Relaxed structures: P63/mmc Tm(0001) on P63/mmc Ru(0001)

4 cells of Tm(0001) on 7 of Ru(0001), with [2-1-10] along [5-4-10]; the film is strained by +0.6% and +0.6% in the plane and −0.5% along its normal. The learned potential PET-MAD placed the film on the substrate, for up to three pairs of terminations. DFT then relaxed up to 6 Å on each side of the interface, with the rest of the substrate held and the rest of the film rigid, and the same atoms of each slab alone.

The interface (Ru42Tm20), relaxed in r2SCAN+rVV10:
62
Lattice="-1.3496 7.0126 0 -5.3983 -4.6751 0 0 0 38.4" pbc="T T F"
Ru -5.397 -3.118 6.981
Ru -4.048 -0.78 6.981
Ru -1.349 -0.78 6.981
Ru -5.397 1.557 6.981
Ru -2.698 1.557 6.981
Ru -4.048 3.895 6.981
Ru -1.349 3.895 6.981
Ru -5.398 -1.558 9.033
Ru -2.699 -1.558 9.033
Ru -4.049 0.779 9.033
Ru -1.349 0.78 9.033
Ru -5.398 3.117 9.033
Ru -2.699 3.117 9.033
Ru -1.349 5.455 9.033
Ru -5.399 -3.118 11.185
Ru -4.049 -0.78 11.185
Ru -1.35 -0.78 11.185
Ru -5.399 1.557 11.185
Ru -2.7 1.557 11.185
Ru -4.049 3.895 11.185
Ru -1.35 3.895 11.185
Ru -5.401 -1.547 13.331
Ru -2.705 -1.546 13.339
Ru -4.042 0.774 13.341
Ru -1.363 0.771 13.341
Ru -5.402 3.116 13.338
Ru -2.695 3.111 13.331
Ru -1.362 5.45 13.331
Ru -5.426 -3.097 15.405
Ru -5.409 1.528 15.407
Ru -4.022 3.904 15.407
Ru -1.352 3.895 15.448
Ru -4.054 -0.772 15.466
Ru -1.358 -0.786 15.466
Ru -2.695 1.558 15.466
Ru -5.401 3.118 17.381
Ru -5.431 -1.628 17.576
Ru -2.771 -1.581 17.566
Ru -1.298 0.737 17.567
Ru -4.043 0.848 17.566
Ru -2.746 3.18 17.578
Ru -1.28 5.464 17.579
Tm -4.737 -0.392 19.91
Tm -2.049 1.939 19.908
Tm -5.419 3.115 19.907
Tm -2.715 5.463 19.909
Tm -5.408 -2.343 22.774
Tm -2.715 -0.006 22.816
Tm -6.093 1.168 22.777
Tm -3.392 3.495 22.776
Tm -4.739 -0.404 25.497
Tm -2.04 1.934 25.497
Tm -5.414 3.103 25.497
Tm -2.715 5.44 25.497
Tm -5.411 -2.353 28.379
Tm -2.712 -0.015 28.379
Tm -6.086 1.154 28.379
Tm -3.387 3.491 28.379
Tm -4.737 -0.417 31.151
Tm -2.038 1.921 31.151
Tm -5.412 3.09 31.151
Tm -2.713 5.427 31.151

The strained slab of P63/mmc Tm(0001) alone (Tm20), relaxed in r2SCAN+rVV10:
20
Lattice="-1.3496 7.0126 0 -5.3983 -4.6751 0 0 0 25.6" pbc="T T F"
Tm -4.739 -0.406 7.38
Tm -2.04 1.931 7.378
Tm -5.415 3.1 7.374
Tm -2.716 5.439 7.376
Tm -5.415 -2.354 10.065
Tm -2.716 -0.017 10.066
Tm -6.09 1.152 10.065
Tm -3.391 3.489 10.064
Tm -4.739 -0.401 12.815
Tm -2.04 1.936 12.815
Tm -5.414 3.105 12.815
Tm -2.715 5.443 12.815
Tm -5.411 -2.35 15.697
Tm -2.712 -0.012 15.697
Tm -6.086 1.156 15.697
Tm -3.386 3.494 15.697
Tm -4.737 -0.414 18.468
Tm -2.038 1.923 18.468
Tm -5.412 3.092 18.468
Tm -2.712 5.43 18.468
